Relaxed structures: Cmcm TlI(001) on Fddd Sc2Se3(001)

3 cells of TlI(001) on 2 of Sc2Se3(001), with [110] along [110]; the film is strained by −2.4% and −3.6% in the plane and +3.8% along its normal. The learned potential PET-MAD placed the film on the substrate, for up to three pairs of terminations. DFT then relaxed up to 6 Å on each side of the interface, with the rest of the substrate held and the rest of the film rigid, and the same atoms of each slab alone.

The interface (21 I, 32 Sc, 48 Se and 21 Tl atoms), relaxed in r2SCAN+rVV10:
122
Lattice="6.6451 0 0 -2.251 12.5427 0 0 0 53.76" pbc="T T F"
Se 2.344 1.654 6.822
Se -0.151 4.615 6.82
Se 4.541 7.925 6.822
Se 2.046 10.886 6.82
Sc 4.418 3.141 7.193
Sc -0.03 9.412 7.193
Sc 3.322 0.005 8.688
Sc 1.096 3.138 8.678
Sc -1.126 6.277 8.688
Sc 3.293 9.409 8.678
Se 5.552 1.521 8.828
Se 3.286 4.755 8.831
Se 1.104 7.792 8.828
Se -1.162 11.027 8.831
Se 2.226 1.606 10.638
Se -0.026 4.666 10.638
Se 4.423 7.877 10.638
Se 2.171 10.938 10.638
Sc 4.42 3.136 10.731
Sc -0.028 9.408 10.731
Se 5.53 1.603 12.61
Sc 1.099 3.136 12.586
Se 3.312 4.668 12.61
Se 1.082 7.875 12.61
Sc 3.295 9.407 12.586
Se -1.136 10.939 12.61
Sc 0 0 14.469
Se 2.2 1.583 14.496
Sc 4.421 3.136 14.524
Se -0.002 4.688 14.496
Sc 2.197 6.271 14.469
Se 4.396 7.855 14.496
Sc -0.027 9.407 14.524
Se 2.195 10.959 14.496
Se 5.566 1.554 16.383
Sc 1.099 3.136 16.407
Se 3.276 4.718 16.383
Se 1.118 7.825 16.383
Sc 3.295 9.407 16.407
Se -1.172 10.989 16.383
Sc 0 0 18.337
Sc 2.197 6.271 18.337
Se 2.178 1.582 18.361
Se 0.019 4.689 18.361
Se 4.375 7.853 18.361
Se 2.216 10.961 18.361
Sc 3.322 0 20.22
Se 5.544 1.552 20.247
Se 3.298 4.719 20.247
Sc -1.125 6.271 20.22
Se 1.096 7.824 20.247
Se -1.15 10.99 20.247
Sc 1.099 3.136 20.274
Sc 3.295 9.407 20.274
Se 2.213 1.532 22.134
Se -0.016 4.739 22.134
Se 4.41 7.804 22.134
Se 2.181 11.01 22.134
Sc 0 0 22.157
Sc 2.197 6.271 22.157
Sc -1.114 6.264 24.02
Se 5.509 1.523 24.105
Se 3.328 4.732 24.077
Se 1.072 7.815 24.07
Se -1.139 11.008 24.095
Sc 1.059 12.534 24.078
Se 0.012 4.65 25.927
Se 2.209 1.547 26.005
Sc 4.396 3.098 25.992
Sc 2.208 6.285 25.972
Se 4.444 7.834 25.979
Sc -0.016 9.431 25.995
Se 2.151 10.976 26.028
Sc 4.379 12.53 26.037
Sc -1.034 6.192 27.686
Se 3.403 4.783 27.808
Se 1.036 7.811 27.848
Se 5.442 1.528 27.868
Se -1.14 10.972 27.863
Sc 1.019 12.527 27.888
Tl 3.822 8.712 29.233
I 2.186 1.718 30.047
I 1.905 10.971 30.319
I -0.575 5.642 30.532
Tl 2.641 5.014 30.777
Tl 5.724 1.681 30.919
Tl -0.186 8.718 33.075
Tl 3.306 0.288 33.208
I 3.038 7.6 33.194
I 4.52 11.708 33.331
I 1.314 3.349 33.539
Tl 4.861 4.488 33.582
Tl 1.005 1.117 36.03
I 4.549 2.257 36.025
Tl 2.47 5.298 36.03
I -0.632 6.438 36.025
Tl 3.935 9.479 36.03
I 0.833 10.619 36.025
Tl 3.455 0.3 38.731
I 1.376 3.352 38.737
Tl 4.919 4.481 38.731
I 2.841 7.533 38.737
Tl -0.261 8.662 38.731
I 4.306 11.714 38.737
Tl 1.005 1.117 41.442
I 4.549 2.257 41.437
Tl 2.47 5.298 41.442
I -0.632 6.438 41.437
Tl 3.935 9.479 41.442
I 0.833 10.619 41.437
Tl 3.439 0.291 44.226
I 1.346 3.371 44.207
Tl 4.904 4.472 44.226
I 2.811 7.552 44.207
Tl -0.277 8.653 44.226
I 4.276 11.732 44.207
Tl 0.969 1.156 46.823
Tl 2.434 5.337 46.823
Tl 3.899 9.518 46.823
I 4.355 2.322 46.893
I -0.825 6.503 46.893
I 0.639 10.683 46.893

The strained slab of Cmcm TlI(001) alone (21 I and 21 Tl atoms), relaxed in r2SCAN+rVV10:
42
Lattice="6.6451 0 0 -2.251 12.5427 0 0 0 30.24" pbc="T T F"
Tl 0.989 1.14 7.044
I 4.335 2.321 6.961
Tl 2.46 5.317 7.032
I -0.847 6.493 6.958
Tl 3.914 9.503 7.044
I 0.624 10.671 6.954
Tl 3.442 0.271 9.648
Tl 4.909 4.458 9.647
Tl -0.279 8.629 9.642
I 1.35 3.359 9.665
I 2.805 7.534 9.66
I 4.279 11.72 9.666
Tl 0.994 1.106 12.424
I 4.537 2.246 12.418
Tl 2.459 5.287 12.424
I -0.643 6.427 12.418
Tl 3.923 9.467 12.424
I 0.822 10.608 12.418
Tl 3.444 0.289 15.124
I 1.365 3.341 15.13
Tl 4.908 4.47 15.124
I 2.83 7.522 15.13
Tl -0.272 8.65 15.124
I 4.295 11.703 15.13
Tl 0.994 1.106 17.835
I 4.537 2.246 17.83
Tl 2.459 5.287 17.835
I -0.643 6.427 17.83
Tl 3.923 9.467 17.835
I 0.822 10.608 17.83
Tl 3.428 0.28 20.619
I 1.335 3.359 20.6
Tl 4.893 4.46 20.619
I 2.8 7.54 20.6
Tl -0.288 8.641 20.619
I 4.264 11.721 20.6
Tl 0.958 1.145 23.216
Tl 2.423 5.325 23.216
Tl 3.888 9.506 23.216
I 4.344 2.31 23.286
I -0.837 6.491 23.286
I 0.628 10.672 23.286
